Relaxed structures from a DFT study of the aqueous equilibrium [Hf(OH)4(H2O)2] + NH3 ⇌ [Hf(NH3)(OH)4(H2O)] + H2O

They can include metastable forms and fragments. Learned potentials proposed many of the starting structures.

A dissolved species (9 H, 1 Hf, 1 N and 5 O atoms, singlet), relaxed in B3LYP-D4 in a continuum of water:
16
pbc="F F F"
Hf 0.048 -0.699 -0.133
N 0.507 1.521 -0.976
H -0.116 1.787 -1.743
H 1.462 1.614 -1.33
H 0.396 2.238 -0.254
O 0.462 -1.438 -1.972
O -0.284 0.583 1.834
O -0.384 -2.424 0.869
O -1.881 -0.115 -0.429
O 1.973 -0.577 0.514
H -0.218 -1.576 -2.646
H -1.18 0.579 2.208
H 0.317 0.404 2.574
H -1.275 -2.794 0.923
H -2.303 0.748 -0.34
H 2.476 0.15 0.901

A dissolved species (7 H, 1 Hf, 1 N and 4 O atoms, singlet), relaxed in B3LYP-D4 in a continuum of water:
13
pbc="F F F"
Hf -0.669 -0.188 0.339
N 1.483 0.419 -0.562
H 1.833 1.303 -0.18
H 2.203 -0.283 -0.364
H 1.468 0.533 -1.58
O -2.46 -0.716 1.096
O -1.24 1.566 -0.471
O -0.457 -1.773 -0.886
O 0.302 -0.168 2.097
H -3.28 -0.995 0.668
H -0.688 2.176 -0.979
H 0.292 -1.97 -1.464
H 1.212 0.096 2.285

A dissolved species (11 H, 1 Hf, 1 N and 6 O atoms, singlet), relaxed in B3LYP-D4 in a continuum of water:
19
pbc="F F F"
Hf 0.084 -0.139 0.34
N -2.043 0.764 -0.314
H -2.154 1.748 -0.056
H -2.812 0.252 0.123
H -2.191 0.709 -1.325
O -1.189 -1.79 0.175
O 0.664 1.671 -0.504
O 1.661 -1.478 0.288
O -0.623 0.179 2.236
O 0.026 -0.551 -2.044
O 1.992 0.792 1.582
H -0.095 0.75 2.811
H -0.768 -2.633 0.395
H -0.035 -1.49 -2.278
H 0.212 2.033 -1.277
H 2.716 0.152 1.474
H 1.515 -2.328 -0.148
H 0.791 -0.207 -2.534
H 2.251 1.566 1.055

A dissolved species (9 H, 1 Hf, 1 N and 5 O atoms, singlet), relaxed in B3LYP-D4 in a continuum of water:
16
pbc="F F F"
Hf 0.328 0.695 -0.178
N -0.168 -1.577 -0.825
H 0.674 -2.154 -0.904
H -0.645 -1.631 -1.728
H -0.776 -2.049 -0.15
O 0.562 2.548 0.634
O -1.487 1.031 -1.06
O 1.435 0.972 -1.844
O 1.717 -0.257 0.981
O -1.054 0.134 1.648
H 0.24 2.82 1.503
H -2.21 0.415 -1.234
H 2.387 0.8 -1.875
H 1.759 -1.179 1.265
H -2 -0.02 1.494
H -0.763 -0.549 2.273

A dissolved species with 12 outer waters (33 H, 1 Hf, 1 N and 17 O atoms, singlet), relaxed in B3LYP-D4 in a continuum of water:
52
pbc="F F F"
Hf 0.35 0.246 0.33
N 0.262 -1.753 -0.995
H 1.066 -1.845 -1.626
H -0.578 -1.821 -1.575
H 0.266 -2.58 -0.395
O 0.15 1.78 1.655
O -1.419 0.706 -0.692
O 1.527 1.133 -1.102
O 1.94 -0.668 1.235
O -0.93 -1.111 1.617
H -0.142 2.672 1.36
H -1.505 0.522 -1.655
H 2.478 0.934 -1.084
H 1.955 -1.363 1.925
H -1.873 -1.209 1.354
H -0.843 -1.132 2.609
O 0.387 1.469 4.276
H 0.286 1.648 3.294
H -0.224 2.08 4.714
O -1.687 -0.017 -3.408
H -2.01 -0.908 -3.153
H -0.715 -0.1 -3.556
O 1.068 0.152 -3.646
H 1.185 0.583 -2.764
H 1.619 -0.652 -3.56
O 1.019 3.753 -1.569
H 0.581 3.8 -2.432
H 1.219 2.789 -1.434
O -0.368 -1.097 4.218
H -1.002 -1.329 4.913
H -0.125 -0.138 4.358
O 3.894 -0.696 -0.594
H 3.238 -0.749 0.16
H 4.755 -0.929 -0.219
O -3.209 -1.09 0.117
H -2.652 -0.32 -0.199
H -4.071 -0.721 0.36
O -0.685 4.252 0.577
H -0.105 4.142 -0.213
H -1.546 3.858 0.304
O 2.841 -1.894 -2.811
H 3.047 -2.839 -2.839
H 3.294 -1.54 -2.004
O -2.894 -2.336 -2.36
H -3.067 -1.996 -1.451
H -2.429 -3.176 -2.232
O -2.949 2.846 -0.222
H -3.527 2.62 0.521
H -2.402 2.025 -0.385
O 1.87 -2.504 3.382
H 1.061 -2.097 3.771
H 1.6 -3.398 3.124

A dissolved species with 12 outer waters (33 H, 1 Hf, 1 N and 17 O atoms, singlet), relaxed in B3LYP-D4 in a continuum of water:
52
pbc="F F F"
Hf 0.199 0.853 -0.495
N -0.352 -1.291 -1.406
H 0.458 -1.821 -1.746
H -0.997 -1.216 -2.194
H -0.819 -1.873 -0.706
O 0.501 2.71 0.32
O -1.571 1.319 -1.511
O 1.482 1.104 -2.053
O 1.464 -0.312 0.662
O -1.267 0.447 1.176
H -0.167 3.373 0.058
H -1.596 1.077 -2.463
H 2.015 1.898 -2.197
H 1.064 -1.089 1.108
H -2.205 0.277 0.952
H -1.182 0.698 2.145
O 2.098 -2.594 -2.773
H 2.214 -3.555 -2.757
H 2.662 -2.239 -2.039
O 1.117 -0.39 -4.266
H 1.304 0.204 -3.491
H 1.387 -1.269 -3.931
O 2.658 0.668 2.906
H 2.295 0.346 2.041
H 2.207 1.531 3.027
O -0.92 1.12 3.697
H -0.361 0.357 3.987
H -0.275 1.851 3.554
O 0.105 -2.475 1.912
H -0.804 -2.512 1.53
H 0.454 -3.376 1.84
O 0.8 -0.99 4.194
H 0.527 -1.566 3.446
H 1.54 -0.453 3.822
O 3.484 -1.404 -0.743
H 2.757 -0.992 -0.197
H 3.949 -2.001 -0.137
O -2.451 -2.556 0.817
H -2.86 -1.78 0.374
H -2.689 -3.319 0.27
O 1.005 2.945 2.924
H 0.827 2.939 1.938
H 1.159 3.869 3.172
O -3.446 -0.204 -0.35
H -2.859 0.403 -0.887
H -4.317 0.216 -0.303
O -1.525 0.399 -4.201
H -0.616 0.011 -4.269
H -2.128 -0.353 -4.303
O -1.865 3.964 -0.938
H -1.849 3.004 -1.195
H -2.609 4.044 -0.322
